Relaxed surfaces of NbOBr3 (P-421m)

Miller indices refer to the conventional cell with roughly a = 11.6 Å, c = 3.9 Å. A slab's termination, or an adsorbate's site, needn't be the most stable one. Unless it was free, the lattice is the bulk crystal's, which may come from another functional.

A (110) slab (24 Br, 8 Nb and 8 O atoms), relaxed in r2SCAN+rVV10:
40
Lattice="3.8842 0 0 0 16.3699 0 0 0 30.175" pbc="T T F"
Br 0.962 2.215 7.366
Br 0.962 5.97 7.366
Nb 1.152 4.092 8.911
O 2.931 4.092 9.081
Br 2.917 8.717 9.098
Br 2.917 15.838 9.098
Br 2.962 12.277 9.284
Br 0.929 2.348 10.97
Br 0.929 5.837 10.97
Nb 2.731 10.216 11.011
O 0.951 10.38 11.025
O 0.951 14.175 11.025
Nb 2.731 14.338 11.011
Br 2.946 12.277 12.756
O 2.934 4.092 12.86
Br 2.928 8.657 12.874
Br 2.928 15.898 12.874
Nb 1.153 4.092 13.03
Br 0.964 2.224 14.584
Br 0.964 5.961 14.584
Br 0.964 10.409 15.591
Br 0.964 14.146 15.591
Nb 1.153 12.277 17.145
Br 2.928 0.472 17.301
Br 2.928 7.713 17.301
O 2.934 12.277 17.315
Br 2.946 4.092 17.419
Nb 2.731 2.032 19.164
O 0.951 2.195 19.15
O 0.951 5.99 19.15
Nb 2.731 6.153 19.164
Br 0.929 10.533 19.205
Br 0.929 14.022 19.205
Br 2.962 4.092 20.891
Br 2.917 0.532 21.077
Br 2.917 7.653 21.077
O 2.931 12.277 21.094
Nb 1.152 12.277 21.264
Br 0.962 10.4 22.808
Br 0.962 14.155 22.808

A (210) slab (24 Br, 8 Nb and 8 O atoms), relaxed in r2SCAN+rVV10 with the first 20 atoms held:
40
Lattice="3.8842 0 0 0 25.883 0 0 0 29.4732" pbc="T T F"
Br 2.96 8.317 12.333
Br 0.958 14.894 12.567
O 2.929 25.286 13.192
Nb 2.735 5.816 13.341
O 0.955 5.975 13.394
Br 2.926 11.777 13.354
Nb 1.149 25.233 13.351
Br 0.958 18.446 13.751
Br 0.958 22.967 14.23
Br 2.926 3.753 14.627
O 0.955 9.555 14.587
Nb 2.735 9.714 14.64
Nb 1.149 16.179 14.63
O 2.929 16.127 14.789
Br 0.958 0.636 15.414
Br 2.96 7.212 15.648
Br 0.924 13.872 16.026
Br 2.926 20.467 16.251
Br 2.926 10.593 16.907
Br 0.924 17.187 17.131
Br 0.96 25.126 7.419
Br 0.954 2.865 8.517
Nb 1.148 0.611 9.428
O 2.927 0.571 9.591
Br 0.924 24.21 10.862
Br 2.925 4.971 11.061
Br 0.926 1.64 11.924
Br 2.952 23.889 17.503
O 2.926 14.932 18.369
Br 2.929 1.499 18.529
Nb 1.147 14.882 18.532
Nb 2.733 21.382 18.502
O 0.953 21.54 18.541
Br 0.957 12.618 19.419
O 0.956 25.156 19.734
Nb 2.735 25.308 19.8
Br 2.92 19.361 19.855
Br 0.959 16.186 20.584
Br 2.96 22.802 20.792
Br 2.921 0.228 22.095

A (100) slab (12 Br, 4 Nb and 4 O atoms), relaxed in r2SCAN+rVV10:
20
Lattice="3.8842 0 0 0 11.5752 0 0 0 28.3137" pbc="T T F"
Br 0.961 7.037 7.392
Nb 1.148 7.298 9.81
O 2.928 7.186 9.932
Br 0.925 4.599 9.973
Br 0.958 9.717 10.067
Br 0.964 1.872 12.326
O 2.931 4.408 12.533
Br 0.931 6.989 12.485
Nb 1.151 4.285 12.639
Br 2.928 10.273 13.253
Br 0.956 4.485 15.06
Nb 2.733 10.072 15.675
Br 2.954 1.201 15.829
O 0.953 10.196 15.781
Br 2.921 7.659 15.988
Br 2.926 3.929 18.247
Br 2.96 10.387 18.341
O 0.956 1.399 18.382
Nb 2.736 1.511 18.504
Br 2.923 1.249 20.922
